Relaxed structures: P213 CoSi(100) on Im-3m V(100)

1 cell of CoSi(100) on 2 of V(100), with [001] along [01-1]; the film is strained by −3.7% and −3.7% in the plane and +3.5% along its normal. The learned potential PET-MAD placed the film on the substrate, for up to three pairs of terminations. DFT then relaxed up to 6 Å on each side of the interface, with the rest of the substrate held and the rest of the film rigid, and the same atoms of each slab alone.

The interface (12 Co, 12 Si and 16 V atoms), relaxed in r2SCAN+rVV10:
40
Lattice="2.9789 2.9789 0 -2.9789 2.9789 0 0 0 38.4" pbc="T T F"
V -1.492 4.461 7.239
V 1.487 4.461 7.239
V -0.001 2.973 8.575
V -0.001 5.952 8.575
V -1.49 4.466 10.073
V 1.489 4.466 10.073
V 0 2.977 11.599
V 0 5.956 11.599
V -1.488 1.489 13.045
V -1.485 4.469 13.036
V 0.003 0.01 14.55
V -0.012 2.976 14.55
V 1.477 1.506 16.037
V 1.455 4.454 16.061
V 0.056 0.086 17.403
V -0.156 2.869 17.404
Co 1.798 1.855 18.985
Si 1.109 4.115 18.973
Si -2.573 3.365 19.947
Co -0.47 2.568 20.008
Co 1.597 3.418 21.294
Si -0.526 4.339 21.339
Si 0.061 1.93 22.191
Co -2.007 2.786 22.253
Co 1.853 1.912 23.558
Si 0.991 3.972 23.616
Si 0.41 0.418 24.455
Co -0.503 2.535 24.506
Co 1.595 3.41 25.824
Si -0.526 4.327 25.878
Si 0.049 1.927 26.71
Co -2.01 2.789 26.755
Co 1.84 1.911 28.041
Si 0.984 3.979 28.119
Co -0.504 2.535 28.954
Si -2.561 3.395 28.979
Co 1.565 3.387 30.246
Si -0.539 4.303 30.484
Co -1.987 2.783 31.136
Si 0.072 1.869 31.211

The strained slab of P213 CoSi(100) alone (12 Co and 12 Si atoms), relaxed in r2SCAN+rVV10:
24
Lattice="2.9789 2.9789 0 -2.9789 2.9789 0 0 0 25.6" pbc="T T F"
Si 0.922 4.027 6.734
Co 1.835 1.969 6.783
Si 0.389 0.437 7.451
Co -0.538 2.536 7.668
Co 1.595 3.443 8.95
Si -0.525 4.361 8.964
Si 0.063 1.946 9.826
Co -2.006 2.801 9.882
Co 1.861 1.928 11.195
Si 0.998 3.988 11.248
Si 0.418 0.435 12.09
Co -0.496 2.553 12.141
Co 1.602 3.428 13.459
Si -0.519 4.344 13.513
Si 0.056 1.945 14.345
Co -2.003 2.806 14.389
Co 1.847 1.928 15.676
Si 0.991 3.996 15.754
Si 0.425 0.433 16.613
Co -0.497 2.552 16.589
Co 1.573 3.404 17.881
Si -0.532 4.32 18.119
Si 0.079 1.886 18.846
Co -1.98 2.8 18.771
